Relaxed surfaces of PdGe (Pnma)

Miller indices refer to the conventional cell with roughly a = 5.8 Å, b = 3.5 Å, c = 6.3 Å. A slab's termination, or an adsorbate's site, needn't be the most stable one. Unless it was free, the lattice is the bulk crystal's, which may come from another functional.

A (101) slab (8 Ge and 8 Pd atoms), relaxed in RPBE:
16
Lattice="3.5871 0 0 0 8.7202 0 0 0 22.018" pbc="T T F"
Ge 0.897 7.753 7.261
Ge 0.897 2.714 7.773
Pd 2.69 0.847 8.053
Pd 0.897 5.292 8.094
Pd 2.69 3.412 9.59
Ge 2.69 5.971 9.741
Pd 0.897 7.839 9.815
Ge 2.69 0.916 10.558
Ge 0.897 3.09 11.46
Pd 2.69 4.888 12.203
Ge 0.897 6.755 12.277
Pd 0.897 0.594 12.428
Pd 2.69 7.434 13.924
Pd 0.897 3.16 13.965
Ge 2.69 1.292 14.245
Ge 2.69 4.974 14.757

A (101) slab with C added as an adsorbate (1 C, 16 Ge and 16 Pd atoms), relaxed in RPBE with the first 16 atoms held:
33
Lattice="7.1743 0 0 0 8.7202 0 0 0 22.018" pbc="T T F"
Ge 0.897 7.753 6.011
Ge 4.484 7.753 6.011
Ge 0.897 2.714 6.523
Ge 4.484 2.714 6.523
Pd 2.69 0.847 6.803
Pd 6.278 0.847 6.803
Pd 0.897 5.292 6.844
Pd 4.484 5.292 6.844
Pd 2.69 3.412 8.34
Pd 6.278 3.412 8.34
Ge 2.69 5.971 8.491
Ge 6.278 5.971 8.491
Pd 0.897 7.839 8.565
Pd 4.484 7.839 8.565
Ge 2.69 0.916 9.308
Ge 6.278 0.916 9.308
Ge 0.881 3.115 10.187
Ge 4.5 3.115 10.187
Pd 6.278 4.951 10.906
Ge 0.96 6.762 10.981
Ge 4.42 6.762 10.981
Pd 2.69 4.871 11.133
Pd 1.072 0.63 11.225
Pd 4.308 0.63 11.225
Pd 6.278 7.486 12.54
Pd 0.642 3.25 12.718
Pd 4.739 3.25 12.718
Ge 6.278 1.245 12.765
Pd 2.69 7.335 12.761
Ge 2.69 1.206 13.297
C 2.69 3.191 13.354
Ge 6.278 5.161 13.476
Ge 2.69 5.045 13.921

A (101) slab with C added as an adsorbate (1 C, 16 Ge and 16 Pd atoms), relaxed in RPBE with the first 16 atoms held:
33
Lattice="7.1743 0 0 0 8.7202 0 0 0 22.018" pbc="T T F"
Ge 0.897 7.753 6.011
Ge 4.484 7.753 6.011
Ge 0.897 2.714 6.523
Ge 4.484 2.714 6.523
Pd 2.69 0.847 6.803
Pd 6.278 0.847 6.803
Pd 0.897 5.292 6.844
Pd 4.484 5.292 6.844
Pd 2.69 3.412 8.34
Pd 6.278 3.412 8.34
Ge 2.69 5.971 8.491
Ge 6.278 5.971 8.491
Pd 0.897 7.839 8.565
Pd 4.484 7.839 8.565
Ge 2.69 0.916 9.308
Ge 6.278 0.916 9.308
Ge 0.897 3.081 10.158
Ge 4.484 3.116 10.256
Pd 2.683 4.873 11.018
Pd 6.285 4.873 11.018
Ge 0.897 6.738 10.982
Ge 4.484 6.724 10.979
Pd 0.897 0.584 11.133
Pd 4.484 0.598 11.139
Pd 0.897 2.998 12.646
Pd 2.711 7.462 12.609
Pd 6.257 7.462 12.609
Pd 4.484 3.115 12.763
Ge 2.73 1.258 13.021
Ge 6.238 1.258 13.021
C 0.897 4.753 13.688
Ge 2.79 5.087 13.703
Ge 6.178 5.087 13.703

A (101) slab (16 Ge and 16 Pd atoms), relaxed in RPBE with the first 16 atoms held:
32
Lattice="7.1743 0 0 0 8.7202 0 0 0 22.018" pbc="T T F"
Ge 0.897 7.753 6.011
Ge 4.484 7.753 6.011
Ge 0.897 2.714 6.523
Ge 4.484 2.714 6.523
Pd 2.69 0.847 6.803
Pd 6.278 0.847 6.803
Pd 0.897 5.292 6.844
Pd 4.484 5.292 6.844
Pd 2.69 3.412 8.34
Pd 6.278 3.412 8.34
Ge 2.69 5.971 8.491
Ge 6.278 5.971 8.491
Pd 0.897 7.839 8.565
Pd 4.484 7.839 8.565
Ge 2.69 0.916 9.308
Ge 6.278 0.916 9.308
Ge 0.891 3.092 10.211
Ge 4.49 3.092 10.211
Pd 6.278 4.912 10.93
Pd 2.69 4.857 10.985
Ge 0.921 6.752 11.027
Ge 4.459 6.752 11.027
Pd 0.936 0.592 11.174
Pd 4.445 0.592 11.174
Pd 0.748 3.151 12.712
Pd 4.632 3.151 12.712
Pd 2.69 7.426 12.686
Pd 6.278 7.42 12.653
Ge 6.278 1.205 12.989
Ge 2.69 1.398 12.998
Ge 2.69 4.875 13.517
Ge 6.278 5.017 13.51

A (101) slab with CH3 added as an adsorbate (1 C, 16 Ge, 3 H and 16 Pd atoms), relaxed in RPBE with the first 16 atoms held:
36
Lattice="7.1743 0 0 0 8.7202 0 0 0 22.018" pbc="T T F"
Ge 0.897 7.753 6.011
Ge 4.484 7.753 6.011
Ge 0.897 2.714 6.523
Ge 4.484 2.714 6.523
Pd 2.69 0.847 6.803
Pd 6.278 0.847 6.803
Pd 0.897 5.292 6.844
Pd 4.484 5.292 6.844
Pd 2.69 3.412 8.34
Pd 6.278 3.412 8.34
Ge 2.69 5.971 8.491
Ge 6.278 5.971 8.491
Pd 0.897 7.839 8.565
Pd 4.484 7.839 8.565
Ge 2.69 0.916 9.308
Ge 6.278 0.916 9.308
Ge 0.9 3.071 10.202
Ge 4.493 3.105 10.197
Ge 0.879 6.741 10.847
Pd 6.283 4.877 11.003
Ge 4.452 6.691 11.021
Pd 2.655 4.839 11.079
Pd 4.462 0.509 11.182
Pd 0.878 0.588 11.167
Pd 4.664 2.966 12.645
Pd 2.592 7.425 12.555
Pd 0.751 3.015 12.674
Pd 6.357 7.334 12.66
Ge 6.283 1.105 13.076
Ge 2.698 1.339 13.069
Ge 1.175 5.424 13.329
Ge 5.722 5.005 13.638
C 2.693 0.966 15.071
H 3.563 0.351 15.337
H 1.766 0.449 15.351
H 2.751 1.931 15.592

A (101) slab (16 Ge and 16 Pd atoms), relaxed in RPBE with the first 16 atoms held:
32
Lattice="7.1743 0 0 0 8.7202 0 0 0 22.018" pbc="T T F"
Ge 0.897 7.753 6.011
Ge 4.484 7.753 6.011
Ge 0.897 2.714 6.523
Ge 4.484 2.714 6.523
Pd 2.69 0.847 6.803
Pd 6.278 0.847 6.803
Pd 0.897 5.292 6.844
Pd 4.484 5.292 6.844
Pd 2.69 3.412 8.34
Pd 6.278 3.412 8.34
Ge 2.69 5.971 8.491
Ge 6.278 5.971 8.491
Pd 0.897 7.839 8.565
Pd 4.484 7.839 8.565
Ge 2.69 0.916 9.308
Ge 6.278 0.916 9.308
Ge 0.915 3.097 10.214
Ge 4.479 3.111 10.218
Ge 0.897 6.749 10.867
Pd 6.281 4.885 11.023
Ge 4.434 6.705 11.035
Pd 0.865 0.59 11.141
Pd 2.655 4.86 11.131
Pd 4.474 0.519 11.155
Pd 2.602 7.493 12.632
Pd 0.769 3.036 12.7
Pd 4.658 2.967 12.68
Pd 6.352 7.355 12.659
Ge 2.687 1.359 12.944
Ge 6.294 1.125 13.076
Ge 1.186 5.464 13.379
Ge 5.692 5.05 13.618

A (101) slab with C added as an adsorbate (1 C, 16 Ge and 16 Pd atoms), relaxed in RPBE with the first 16 atoms held:
33
Lattice="7.1743 0 0 0 8.7202 0 0 0 22.018" pbc="T T F"
Ge 0.897 7.753 6.011
Ge 4.484 7.753 6.011
Ge 0.897 2.714 6.523
Ge 4.484 2.714 6.523
Pd 2.69 0.847 6.803
Pd 6.278 0.847 6.803
Pd 0.897 5.292 6.844
Pd 4.484 5.292 6.844
Pd 2.69 3.412 8.34
Pd 6.278 3.412 8.34
Ge 2.69 5.971 8.491
Ge 6.278 5.971 8.491
Pd 0.897 7.839 8.565
Pd 4.484 7.839 8.565
Ge 2.69 0.916 9.308
Ge 6.278 0.916 9.308
Ge 0.919 3.12 10.191
Ge 4.473 3.112 10.171
Pd 2.706 4.964 10.908
Ge 0.818 6.75 11.004
Ge 4.571 6.769 10.981
Pd 0.73 0.631 11.207
Pd 4.647 0.641 11.207
Pd 6.28 4.835 11.192
Pd 2.7 7.467 12.538
Pd 1.205 3.241 12.717
Pd 4.227 3.197 12.701
Ge 2.683 1.211 12.786
Pd 6.273 7.393 12.756
C 6.33 3.414 13.242
Ge 6.299 1.371 13.274
Ge 2.759 5.15 13.506
Ge 5.799 5.162 13.915

A (101) slab with C added as an adsorbate (1 C, 16 Ge and 16 Pd atoms), relaxed in RPBE with the first 16 atoms held:
33
Lattice="7.1743 0 0 0 8.7202 0 0 0 22.018" pbc="T T F"
Ge 0.897 7.753 6.011
Ge 4.484 7.753 6.011
Ge 0.897 2.714 6.523
Ge 4.484 2.714 6.523
Pd 2.69 0.847 6.803
Pd 6.278 0.847 6.803
Pd 0.897 5.292 6.844
Pd 4.484 5.292 6.844
Pd 2.69 3.412 8.34
Pd 6.278 3.412 8.34
Ge 2.69 5.971 8.491
Ge 6.278 5.971 8.491
Pd 0.897 7.839 8.565
Pd 4.484 7.839 8.565
Ge 2.69 0.916 9.308
Ge 6.278 0.916 9.308
Ge 0.915 3.087 10.198
Ge 4.48 3.113 10.2
Ge 0.944 6.751 10.92
Ge 4.477 6.71 10.982
Pd 4.503 0.534 11.144
Pd 2.687 4.87 11.086
Pd 6.31 4.885 11.111
Pd 0.85 0.593 11.166
Pd 2.681 7.533 12.624
Pd 4.545 2.954 12.668
Pd 0.733 3.072 12.693
Pd 6.326 7.333 12.67
Ge 2.628 1.345 12.956
Ge 6.238 1.128 13.073
C 7.098 5.185 13.215
Ge 1.837 5.352 13.608
Ge 5.278 5.092 13.827
